Relaxed structures: amorphous Si0.7Sn0.3O2 on 4H-SiC

The learned potential PET-MAD made the insulator by melting and quenching. DFT then relaxed each cell, the stacks only partly.

A periodic stack with two interfaces, and hydrogen caps where the channel is cut (C120H24O84Si145Sn11), relaxed in r2SCAN:
384
Lattice="9.2284 5.328 0 -9.2284 5.328 0 0 0 46.5397" pbc="T T T"
Si -4.605 2.683 0.039
Si -1.56 2.666 0.024
Si 4.577 2.695 0.003
Si -6.142 5.343 0.012
Si -0.046 5.298 0.018
Si 3.037 5.322 0.041
C -0.018 1.73 0.623
C 3.024 1.786 0.611
C -1.591 4.442 0.649
C -4.611 4.453 0.64
C 4.598 4.46 0.61
C -3.104 7.123 0.644
C -0.019 7.095 0.557
C 3.077 7.098 0.646
C 6.147 7.082 0.607
C -1.565 9.749 0.587
C 1.55 9.727 0.589
C 1.507 4.421 0.668
Si -0.001 1.769 2.498
Si 3.064 1.786 2.498
Si -1.553 4.448 2.51
Si 1.533 4.437 2.521
Si 7.68 4.442 2.473
Si -4.607 4.451 2.508
Si 4.619 4.452 2.491
Si -3.077 7.112 2.5
Si -0.006 7.108 2.476
Si 3.075 7.109 2.515
Si 6.155 7.098 2.493
Si 1.54 9.761 2.488
C -1.538 0.888 3.142
C 1.538 0.888 3.142
C -6.152 3.552 3.142
C -3.076 3.552 3.142
C 0 3.552 3.142
C 3.076 3.552 3.142
C 6.152 3.552 3.142
C -4.614 6.216 3.142
C -1.538 6.216 3.142
C 1.538 6.216 3.142
C 4.614 6.216 3.142
C 0 8.88 3.142
Si -1.538 0.888 5.036
Si 1.538 0.888 5.036
Si -6.152 3.552 5.036
Si -3.076 3.552 5.036
Si 0 3.552 5.036
Si 3.076 3.552 5.036
Si 6.152 3.552 5.036
Si -4.614 6.216 5.036
Si -1.538 6.216 5.036
Si 1.538 6.216 5.036
Si 4.614 6.216 5.036
Si 0 8.88 5.036
C -3.076 1.776 5.666
C 0 1.776 5.666
C 3.076 1.776 5.666
C -7.69 4.44 5.666
C -4.614 4.44 5.666
C -1.538 4.44 5.666
C 1.538 4.44 5.666
C 4.614 4.44 5.666
C 7.69 4.44 5.666
C -3.076 7.104 5.666
C 0 7.104 5.666
C 3.076 7.104 5.666
Si -3.076 1.776 7.554
Si 0 1.776 7.554
Si 3.076 1.776 7.554
Si -7.69 4.44 7.554
Si -4.614 4.44 7.554
Si -1.538 4.44 7.554
Si 1.538 4.44 7.554
Si 4.614 4.44 7.554
Si 7.69 4.44 7.554
Si -3.076 7.104 7.554
Si 0 7.104 7.554
Si 3.076 7.104 7.554
C 0 0 8.178
C -4.614 2.664 8.178
C -1.538 2.664 8.178
C 1.538 2.664 8.178
C 4.614 2.664 8.178
C -6.152 5.328 8.178
C -3.076 5.328 8.178
C 0 5.328 8.178
C 3.076 5.328 8.178
C 6.152 5.328 8.178
C -1.538 7.992 8.178
C 1.538 7.992 8.178
Si 0 0 10.071
Si -4.614 2.664 10.071
Si -1.538 2.664 10.071
Si 1.538 2.664 10.071
Si 4.614 2.664 10.071
Si -6.152 5.328 10.071
Si -3.076 5.328 10.071
Si 0 5.328 10.071
Si 3.076 5.328 10.071
Si 6.152 5.328 10.071
Si -1.538 7.992 10.071
Si 1.538 7.992 10.071
C -3.076 1.776 10.702
C 0 1.776 10.702
C 3.076 1.776 10.702
C -7.69 4.44 10.702
C -4.614 4.44 10.702
C -1.538 4.44 10.702
C 1.538 4.44 10.702
C 4.614 4.44 10.702
C 7.69 4.44 10.702
C -3.076 7.104 10.702
C 0 7.104 10.702
C 3.076 7.104 10.702
H -3.076 1.776 11.772
H 0 1.776 11.772
H 3.076 1.776 11.772
H -7.69 4.44 11.772
H -4.614 4.44 11.772
H -1.538 4.44 11.772
H 1.538 4.44 11.772
H 4.614 4.44 11.772
H 7.69 4.44 11.772
H -3.076 7.104 11.772
H 0 7.104 11.772
H 3.076 7.104 11.772
H -3.076 1.776 15.632
H 0 1.776 15.632
H 3.076 1.776 15.632
H -7.69 4.44 15.632
H -4.614 4.44 15.632
H -1.538 4.44 15.632
H 1.538 4.44 15.632
H 4.614 4.44 15.632
H 7.69 4.44 15.632
H -3.076 7.104 15.632
H 0 7.104 15.632
H 3.076 7.104 15.632
C -3.076 1.776 16.702
C 0 1.776 16.702
C 3.076 1.776 16.702
C -7.69 4.44 16.702
C -4.614 4.44 16.702
C -1.538 4.44 16.702
C 1.538 4.44 16.702
C 4.614 4.44 16.702
C 7.69 4.44 16.702
C -3.076 7.104 16.702
C 0 7.104 16.702
C 3.076 7.104 16.702
Si 0 0 17.333
Si -4.614 2.664 17.333
Si -1.538 2.664 17.333
Si 1.538 2.664 17.333
Si 4.614 2.664 17.333
Si -6.152 5.328 17.333
Si -3.076 5.328 17.333
Si 0 5.328 17.333
Si 3.076 5.328 17.333
Si 6.152 5.328 17.333
Si -1.538 7.992 17.333
Si 1.538 7.992 17.333
C 0 0 19.227
C -4.614 2.664 19.227
C -1.538 2.664 19.227
C 1.538 2.664 19.227
C 4.614 2.664 19.227
C -6.152 5.328 19.227
C -3.076 5.328 19.227
C 0 5.328 19.227
C 3.076 5.328 19.227
C 6.152 5.328 19.227
C -1.538 7.992 19.227
C 1.538 7.992 19.227
Si -3.076 1.776 19.85
Si 0 1.776 19.85
Si 3.076 1.776 19.85
Si -7.69 4.44 19.85
Si -4.614 4.44 19.85
Si -1.538 4.44 19.85
Si 1.538 4.44 19.85
Si 4.614 4.44 19.85
Si 7.69 4.44 19.85
Si -3.076 7.104 19.85
Si 0 7.104 19.85
Si 3.076 7.104 19.85
C -3.076 1.776 21.738
C 0 1.776 21.738
C 3.076 1.776 21.738
C -7.69 4.44 21.738
C -4.614 4.44 21.738
C -1.538 4.44 21.738
C 1.538 4.44 21.738
C 4.614 4.44 21.738
C 7.69 4.44 21.738
C -3.076 7.104 21.738
C 0 7.104 21.738
C 3.076 7.104 21.738
Si -1.538 0.888 22.369
Si 1.538 0.888 22.369
Si -6.152 3.552 22.369
Si -3.076 3.552 22.369
Si 0 3.552 22.369
Si 3.076 3.552 22.369
Si 6.152 3.552 22.369
Si -4.614 6.216 22.369
Si -1.538 6.216 22.369
Si 1.538 6.216 22.369
Si 4.614 6.216 22.369
Si 0 8.88 22.369
C -1.538 0.888 24.262
C 1.538 0.888 24.262
C -6.152 3.552 24.262
C -3.076 3.552 24.262
C 0 3.552 24.262
C 3.076 3.552 24.262
C 6.152 3.552 24.262
C -4.614 6.216 24.262
C -1.538 6.216 24.262
C 1.538 6.216 24.262
C 4.614 6.216 24.262
C 0 8.88 24.262
Si -3.066 1.775 24.898
Si -0.002 1.784 24.909
Si 3.088 1.783 24.908
Si -7.687 4.442 24.889
Si -4.615 4.436 24.917
Si -1.544 4.441 24.923
Si 1.546 4.444 24.937
Si 4.613 4.448 24.901
Si 7.706 4.451 24.89
Si -3.075 7.104 24.888
Si -0.003 7.104 24.89
Si 3.077 7.109 24.905
C -7.664 4.433 26.748
C -3.059 7.101 26.744
C -3.042 1.756 26.766
C 0.017 1.795 26.777
C -4.606 4.411 26.826
C -1.553 4.433 26.815
C 4.628 4.459 26.773
C -6.103 7.114 26.793
C 0.004 7.089 26.763
C 3.078 7.113 26.787
C -1.475 9.784 26.759
C 1.567 4.449 26.877
Si 1.564 2.656 27.44
Si 4.671 2.697 27.422
Si -6.137 5.329 27.416
Si -0.021 5.33 27.439
Si 6.205 5.322 27.382
Si -9.163 5.36 27.424
Si 4.656 7.945 27.42
Si -1.515 8.004 27.354
Si 1.522 8.001 27.39
Si -1.532 2.66 27.502
Si -3.093 5.354 27.452
Si 3.126 5.371 27.489
O 4.939 2.859 29.038
O 6.271 5.101 29.007
O -0.128 5.349 29.03
O -6.297 5.432 29.039
O -8.879 5.463 29.032
O -3.31 5.475 29.039
O 4.763 7.665 29.016
O 1.345 7.995 28.992
O -1.646 8.129 28.971
O 1.625 2.421 29.055
O -1.593 2.578 29.085
O 3.284 5.548 29.124
Si -2.923 8.908 29.648
Si -7.577 6.235 29.709
Si 4.06 6.66 30.091
Si 1.483 7.751 30.581
Si -3.228 5.374 30.676
Si -0.31 5.391 30.653
O 3.045 7.619 30.884
O -1.766 6.012 31.024
Sn -1.719 2.68 31.124
O -3.325 3.832 31.072
O 0.822 6.405 31.148
O -2.766 8.858 31.215
O -0.193 3.94 31.278
O 4.955 6.005 31.271
O -7.305 6.323 31.29
O -0.541 1.14 31.374
O 0.868 8.972 31.418
O -4.304 6.267 31.5
Si 0.702 1.204 32.375
O 3.928 3.881 32.517
Sn -3.884 7.879 32.501
Si 4.558 5.371 32.768
O -2.164 2.262 32.998
Si 0.856 9.018 33.038
O -8.576 5.25 33.423
O 1.038 2.362 33.475
O 3.45 6.321 33.455
O -0.336 8.095 33.583
O 2.274 8.629 33.649
O 5.811 5.191 33.766
O -4.388 3.209 34.079
O -2.889 7.62 34.149
Si 3.461 7.733 34.236
Si -2.795 2.938 34.277
O -2.025 4.33 34.598
Si -1.443 8.032 34.749
Sn 1.567 1.648 35.243
O 3.494 2.208 35.184
O -1.473 9.527 35.477
O -2.571 1.975 35.592
Sn 6.156 5.43 35.748
O 3.242 7.447 35.813
O -1.075 6.98 35.904
O 4.411 4.639 36.216
Sn -1.835 5.247 36.271
O 1.042 8.735 36.286
Si 3.712 3.209 36.468
O 2.014 3.313 36.806
O -3.635 5.47 36.906
Sn 0.066 10.34 36.885
Si 2.201 7.841 36.98
O -0.419 4.439 37.3
O 7.494 5.521 37.584
O -4.622 7.852 37.631
O 1.693 6.469 37.684
Si 0.783 3.594 37.944
O -6.082 5.816 37.89
Si -4.51 6.265 38.013
O 0.175 2.115 38.246
O 2.903 8.635 38.209
O -3.418 2.115 38.39
O 0.803 10.174 38.724
Si -6.817 4.722 38.876
Sn -1.612 1.646 39.08
O 1.543 4.375 39.147
Si 2.151 5.896 39.135
O 3.761 5.885 39.305
O -3.853 5.986 39.455
Si 4.979 6.894 39.682
O -1.304 3.215 40.245
O 1.58 6.797 40.346
O -6.317 4.931 40.371
O 6.211 5.994 40.424
O -4.657 2.787 40.615
Sn -4.411 4.74 40.887
O -0.595 5.666 41.067
Si -1.278 4.241 41.472
Si 0.561 6.647 41.583
O -2.749 4.718 41.944
O 0.1 8.102 42.108
O 8.268 5.596 42.193
O 6.019 3.511 42.435
Sn 6.388 5.432 42.624
O -4.832 6.439 42.642
O -0.383 3.6 42.695
O -7.332 5.483 42.743
O -3.184 2.033 42.838
O -5.153 4.018 42.864
O 1.225 5.889 42.864
O 3.511 6.851 43.012
Sn 0.298 9.782 43.06
Si -5.875 5.421 43.364
Si 4.665 7.912 43.382
Sn -3.346 7.36 43.743
Si 2.262 6.448 43.932
Si -0.152 3.549 44.26
O 6.145 5.335 44.77
O -3.144 5.583 44.847
O 1.666 7.739 44.821
O -1.677 7.952 44.814
O 1.201 2.802 44.863
O -0.095 5.051 44.947
O 0.04 10.421 44.901
O -4.587 2.745 44.986
O 4.495 2.728 44.951
O -1.413 2.766 44.95
O -6.041 5.384 44.954
O 2.827 5.352 44.972
Si 6.143 5.336 46.366
Si -1.587 7.995 46.435
Si 1.475 2.675 46.489
Si -3.101 5.395 46.453
Si 1.553 7.949 46.48
Si -0.012 10.607 46.485

A periodic stack with two interfaces, and hydrogen caps where the channel is cut (C120H24O84Si145Sn11), relaxed in r2SCAN:
384
Lattice="9.2284 5.328 0 -9.2284 5.328 0 0 0 47.1655" pbc="T T T"
Si -1.589 2.637 -0.001
Si 1.505 2.654 0.021
Si 4.613 2.675 0.039
Si -0.034 5.292 0.021
Si 6.156 5.349 0.043
Si -3.106 5.36 -0.003
Si 1.504 7.956 0.046
Si 4.591 7.995 0.029
Si 0.015 0.017 0.056
C -4.616 4.439 0.633
C -1.579 4.42 0.603
C 1.548 4.44 0.592
C -6.165 7.055 0.552
C -3.055 7.131 0.597
C 3.063 7.078 0.595
C 1.53 9.745 0.635
C -1.531 9.765 0.599
C -0.029 1.787 0.651
C 4.63 4.443 0.661
C -0.016 7.067 0.651
C 6.12 7.107 0.662
Si -3.083 1.779 2.532
Si -0.008 1.78 2.526
Si -7.688 4.438 2.518
Si -4.615 4.441 2.514
Si -1.549 4.433 2.507
Si 1.543 4.444 2.502
Si 4.618 4.444 2.529
Si -6.155 7.086 2.487
Si -3.066 7.112 2.503
Si -0.006 7.096 2.523
Si 3.073 7.093 2.506
Si -1.538 9.762 2.508
C -1.538 0.888 3.142
C 1.538 0.888 3.142
C -6.152 3.552 3.142
C -3.076 3.552 3.142
C 0 3.552 3.142
C 3.076 3.552 3.142
C 6.152 3.552 3.142
C -4.614 6.216 3.142
C -1.538 6.216 3.142
C 1.538 6.216 3.142
C 4.614 6.216 3.142
C 0 8.88 3.142
Si -1.538 0.888 5.036
Si 1.538 0.888 5.036
Si -6.152 3.552 5.036
Si -3.076 3.552 5.036
Si 0 3.552 5.036
Si 3.076 3.552 5.036
Si 6.152 3.552 5.036
Si -4.614 6.216 5.036
Si -1.538 6.216 5.036
Si 1.538 6.216 5.036
Si 4.614 6.216 5.036
Si 0 8.88 5.036
C -3.076 1.776 5.666
C 0 1.776 5.666
C 3.076 1.776 5.666
C -7.69 4.44 5.666
C -4.614 4.44 5.666
C -1.538 4.44 5.666
C 1.538 4.44 5.666
C 4.614 4.44 5.666
C 7.69 4.44 5.666
C -3.076 7.104 5.666
C 0 7.104 5.666
C 3.076 7.104 5.666
Si -3.076 1.776 7.554
Si 0 1.776 7.554
Si 3.076 1.776 7.554
Si -7.69 4.44 7.554
Si -4.614 4.44 7.554
Si -1.538 4.44 7.554
Si 1.538 4.44 7.554
Si 4.614 4.44 7.554
Si 7.69 4.44 7.554
Si -3.076 7.104 7.554
Si 0 7.104 7.554
Si 3.076 7.104 7.554
C 0 0 8.178
C -4.614 2.664 8.178
C -1.538 2.664 8.178
C 1.538 2.664 8.178
C 4.614 2.664 8.178
C -6.152 5.328 8.178
C -3.076 5.328 8.178
C 0 5.328 8.178
C 3.076 5.328 8.178
C 6.152 5.328 8.178
C -1.538 7.992 8.178
C 1.538 7.992 8.178
Si 0 0 10.071
Si -4.614 2.664 10.071
Si -1.538 2.664 10.071
Si 1.538 2.664 10.071
Si 4.614 2.664 10.071
Si -6.152 5.328 10.071
Si -3.076 5.328 10.071
Si 0 5.328 10.071
Si 3.076 5.328 10.071
Si 6.152 5.328 10.071
Si -1.538 7.992 10.071
Si 1.538 7.992 10.071
C -3.076 1.776 10.702
C 0 1.776 10.702
C 3.076 1.776 10.702
C -7.69 4.44 10.702
C -4.614 4.44 10.702
C -1.538 4.44 10.702
C 1.538 4.44 10.702
C 4.614 4.44 10.702
C 7.69 4.44 10.702
C -3.076 7.104 10.702
C 0 7.104 10.702
C 3.076 7.104 10.702
H -3.076 1.776 11.772
H 0 1.776 11.772
H 3.076 1.776 11.772
H -7.69 4.44 11.772
H -4.614 4.44 11.772
H -1.538 4.44 11.772
H 1.538 4.44 11.772
H 4.614 4.44 11.772
H 7.69 4.44 11.772
H -3.076 7.104 11.772
H 0 7.104 11.772
H 3.076 7.104 11.772
H -3.076 1.776 15.632
H 0 1.776 15.632
H 3.076 1.776 15.632
H -7.69 4.44 15.632
H -4.614 4.44 15.632
H -1.538 4.44 15.632
H 1.538 4.44 15.632
H 4.614 4.44 15.632
H 7.69 4.44 15.632
H -3.076 7.104 15.632
H 0 7.104 15.632
H 3.076 7.104 15.632
C -3.076 1.776 16.702
C 0 1.776 16.702
C 3.076 1.776 16.702
C -7.69 4.44 16.702
C -4.614 4.44 16.702
C -1.538 4.44 16.702
C 1.538 4.44 16.702
C 4.614 4.44 16.702
C 7.69 4.44 16.702
C -3.076 7.104 16.702
C 0 7.104 16.702
C 3.076 7.104 16.702
Si 0 0 17.333
Si -4.614 2.664 17.333
Si -1.538 2.664 17.333
Si 1.538 2.664 17.333
Si 4.614 2.664 17.333
Si -6.152 5.328 17.333
Si -3.076 5.328 17.333
Si 0 5.328 17.333
Si 3.076 5.328 17.333
Si 6.152 5.328 17.333
Si -1.538 7.992 17.333
Si 1.538 7.992 17.333
C 0 0 19.227
C -4.614 2.664 19.227
C -1.538 2.664 19.227
C 1.538 2.664 19.227
C 4.614 2.664 19.227
C -6.152 5.328 19.227
C -3.076 5.328 19.227
C 0 5.328 19.227
C 3.076 5.328 19.227
C 6.152 5.328 19.227
C -1.538 7.992 19.227
C 1.538 7.992 19.227
Si -3.076 1.776 19.85
Si 0 1.776 19.85
Si 3.076 1.776 19.85
Si -7.69 4.44 19.85
Si -4.614 4.44 19.85
Si -1.538 4.44 19.85
Si 1.538 4.44 19.85
Si 4.614 4.44 19.85
Si 7.69 4.44 19.85
Si -3.076 7.104 19.85
Si 0 7.104 19.85
Si 3.076 7.104 19.85
C -3.076 1.776 21.738
C 0 1.776 21.738
C 3.076 1.776 21.738
C -7.69 4.44 21.738
C -4.614 4.44 21.738
C -1.538 4.44 21.738
C 1.538 4.44 21.738
C 4.614 4.44 21.738
C 7.69 4.44 21.738
C -3.076 7.104 21.738
C 0 7.104 21.738
C 3.076 7.104 21.738
Si -1.538 0.888 22.369
Si 1.538 0.888 22.369
Si -6.152 3.552 22.369
Si -3.076 3.552 22.369
Si 0 3.552 22.369
Si 3.076 3.552 22.369
Si 6.152 3.552 22.369
Si -4.614 6.216 22.369
Si -1.538 6.216 22.369
Si 1.538 6.216 22.369
Si 4.614 6.216 22.369
Si 0 8.88 22.369
C -1.538 0.888 24.262
C 1.538 0.888 24.262
C -6.152 3.552 24.262
C -3.076 3.552 24.262
C 0 3.552 24.262
C 3.076 3.552 24.262
C 6.152 3.552 24.262
C -4.614 6.216 24.262
C -1.538 6.216 24.262
C 1.538 6.216 24.262
C 4.614 6.216 24.262
C 0 8.88 24.262
Si -3.078 1.777 24.88
Si 0.003 1.771 24.902
Si 3.077 1.778 24.905
Si -7.676 4.44 24.866
Si -4.622 4.446 24.915
Si -1.542 4.441 24.904
Si 1.54 4.438 24.919
Si 4.62 4.45 24.918
Si -3.07 7.106 24.907
Si -0.001 7.101 24.871
Si 3.077 7.098 24.889
Si -1.542 9.764 24.853
C -3.079 1.791 26.746
C -7.65 4.436 26.724
C 0.008 7.102 26.725
C -1.543 9.758 26.7
C 0.002 1.75 26.826
C 3.084 1.798 26.79
C -1.544 4.446 26.808
C 1.534 4.439 26.842
C -4.633 4.459 26.832
C 4.64 4.477 26.842
C -3.057 7.118 26.817
C 3.084 7.095 26.778
Si 1.549 7.984 27.326
Si 0.008 10.567 27.274
Si -4.616 2.664 27.38
Si -1.557 2.666 27.391
Si 4.624 2.687 27.411
Si -3.088 5.342 27.432
Si -0.014 5.358 27.412
Si 6.227 5.363 27.407
Si -1.496 8.016 27.384
Si 1.547 2.656 27.462
Si 3.076 5.341 27.462
Si -6.176 5.369 27.482
O 0.088 10.228 28.912
O -1.658 2.604 29.026
O 4.675 2.762 29.026
O -0.106 5.472 29.024
O 6.582 5.505 29.011
O 4.602 7.925 28.998
O 1.456 7.993 28.956
O -1.242 8.171 28.993
O 1.549 2.558 29.117
O -3.168 5.387 29.053
O 3.029 5.378 29.095
O -6.341 5.523 29.131
Si 0.18 8.563 29.818
Si -1.983 1.321 30.003
Sn 1.156 0.825 30.105
Si -0.159 5.831 30.604
Si 4.767 7.81 30.589
Sn 3.898 2.45 30.746
Si -3.167 5.294 30.658
Si 2.845 5.501 30.706
O -0.658 1.092 30.877
O 6.041 6.933 31.035
O -0.102 7.413 30.982
O 1.041 9.565 31.022
O -4.057 3.983 31.113
O -1.595 5.232 31.128
O 1.289 5.285 31.157
O 3.448 6.995 31.154
O 3.691 4.28 31.398
O -3.927 6.559 31.378
O 2.195 1.675 31.688
Sn 1.759 9.234 32.873
O -5.655 4.502 33.165
Si 1.551 1.749 33.287
O 0.349 2.836 33.372
O -2.263 3.627 33.4
O -8.243 5.585 33.577
O 1.74 7.442 33.579
O -0.376 5.4 33.77
Si -0.784 3.836 34.008
Sn -3.976 4.239 34.095
O 2.828 2.198 34.16
Sn 0.727 6.485 34.935
O -3.824 5.949 35.054
O -4.222 2.768 35.331
O -0.843 3.609 35.629
Sn -5.226 7.14 35.678
O 0.159 8.077 35.932
O 4.714 3.531 36.207
O 1.275 5.072 36.202
O 2.694 8.653 36.415
O 1.244 2.405 36.63
Si 0.372 3.791 36.688
Si 4.181 8.033 36.704
Si 1.181 8.811 36.97
O -8.366 5.073 37.077
O 3.964 6.503 37.128
O -6 6.261 37.278
Si 1.625 1.104 37.551
Sn 4.736 4.813 37.652
O -4.262 3.609 37.815
O -0.175 3.978 38.202
O 6.561 5.394 38.184
O 1.091 8.036 38.384
O 3.451 4.393 39.046
O 1.252 1.414 39.091
O -3.008 8.433 39.151
Si 7.039 4.519 39.465
Sn -4.518 4.311 39.587
O -0.982 6.87 39.67
Si 0.184 8.028 39.725
O -0.632 9.464 39.685
Sn 0.391 3.015 39.805
O -3.426 5.859 39.933
Si -2.516 7.165 40.079
O -6.26 4.203 40.397
Si 3.215 4.417 40.655
O -4.153 2.73 40.792
O 6.5 5.236 40.819
O -1.143 2.657 40.92
O 1.663 3.967 40.892
O 1.066 7.691 41.006
O 4.187 3.244 41.277
O 3.462 5.87 41.339
Sn 2.969 7.806 41.475
Sn -2.67 1.677 41.593
O -2.541 7.848 41.57
Si -3.903 8.244 42.376
O -4.034 6.91 43.304
O 1.152 1.278 43.417
O 0.324 3.868 43.437
O -1.899 5.206 43.406
O 5.783 7.211 43.387
O 2.865 8.204 43.406
O 5.243 4.159 43.459
O -4.397 4.433 43.53
O 7.884 6.039 43.543
O 2.869 3.339 43.634
O 0.214 6.667 43.562
O 0.275 9.286 43.556
Si -3.374 5.593 43.944
Si 0.123 0.167 44.004
Si 1.406 2.793 43.981
Si -0.386 5.216 43.973
Si -5.471 3.685 44.474
Si 0.169 7.971 44.514
Si 4.045 3.964 44.562
Si 6.748 6.681 44.568
O -1.755 2.486 45.512
O -6.151 4.865 45.457
O 3.351 5.148 45.473
O -1.203 8.017 45.46
O 0.087 0.129 45.608
O 1.353 2.682 45.583
O 4.587 2.838 45.594
O -0.192 5.213 45.578
O 6.18 5.527 45.566
O -3.231 5.556 45.557
O 1.399 7.926 45.582
O 4.526 8.039 45.556
Si -6.159 5.232 47.088
Si 3.119 5.296 47.12
Si -1.487 7.993 47.108
